Relaxed point defects in ReAuN2 (P63/mmc)

Each is one defect in a periodic cell, named by the atoms that it adds and removes. Nearby atoms may have rearranged, and its site needn't be the most stable one. Unless it was free, the lattice is the bulk crystal's, which may come from another functional.

One interstitial H atom (Au14HN28Re14), relaxed in r2SCAN with the lattice free:
57
Lattice="5.7525 4.9818 0 1.4381 -7.4727 0 0 0 -13.1695" pbc="T T T"
Au 2.963 -4.918 -13.158
Au 1.447 -2.486 -13.156
Au 4.32 -2.472 -13.156
Au 2.871 0.009 -13.156
Au 5.667 0.058 -13.158
Au 4.317 2.502 -13.157
Au 5.759 4.893 -13.158
N 2.886 -4.966 -11.069
N 1.441 -2.482 -11.074
N 4.319 -2.479 -11.074
N 0.003 0.003 -11.069
N 2.877 0.012 -11.074
N 5.748 0.015 -11.069
N 4.317 2.502 -11.072
Re 1.441 -5.801 -9.867
Re 2.88 -3.309 -9.862
Re 5.755 -3.311 -9.861
Re 1.442 -0.82 -9.862
Re 4.316 -0.819 -9.862
Re 2.88 1.672 -9.861
Re 5.755 1.672 -9.861
N 1.442 -7.461 -8.654
N 2.878 -4.97 -8.654
N 1.441 -2.48 -8.654
N 4.317 -2.48 -8.654
N 2.879 0.011 -8.654
N 5.756 0.01 -8.654
N 4.317 2.502 -8.654
Au 1.441 -7.46 -6.572
Au 2.878 -4.971 -6.572
Au 1.442 -2.481 -6.571
Au 4.318 -2.478 -6.571
Au 2.878 0.011 -6.571
Au 5.756 0.01 -6.572
Au 4.317 2.502 -6.573
N 1.442 -7.462 -4.49
N 2.879 -4.97 -4.49
N 1.443 -2.482 -4.488
N 4.318 -2.477 -4.488
N 2.876 0.01 -4.488
N 5.755 0.011 -4.49
N 4.317 2.502 -4.493
Re 1.441 -4.14 -3.279
Re 4.32 -4.138 -3.285
Re 2.879 -1.65 -3.277
Re 5.755 -1.65 -3.279
Re 1.442 0.841 -3.279
Re 4.314 0.842 -3.285
Re 5.756 3.329 -3.285
N 2.89 -4.964 -2.077
N 1.441 -2.482 -2.068
N 4.319 -2.479 -2.068
N 0.004 -0.002 -2.077
N 2.877 0.012 -2.068
N 5.744 0.017 -2.077
N 4.317 2.502 -2.074
H 1.441 -5.801 -0.003
